Relaxed surfaces of CsScO2 (P63/mmc)

Miller indices refer to the conventional cell with roughly a = 3.3 Å, c = 13.5 Å. A slab's termination, or an adsorbate's site, needn't be the most stable one. Unless it was free, the lattice is the bulk crystal's, which may come from another functional.

A (0001) slab (2 Cs, 4 O and 2 Sc atoms), relaxed in r2SCAN with the first 3 atoms held:
8
Lattice="3.3347 0 0 -1.6673 2.8879 0 0 0 27.476" pbc="T T F"
Cs 0 1.925 12.586
O 1.667 0.963 14.89
Sc 0 0 15.936
O 0 1.925 8.533
Sc 0 0 9.282
O 1.667 0.963 10.514
O 0 1.925 17.084
Cs 1.667 0.963 19.159
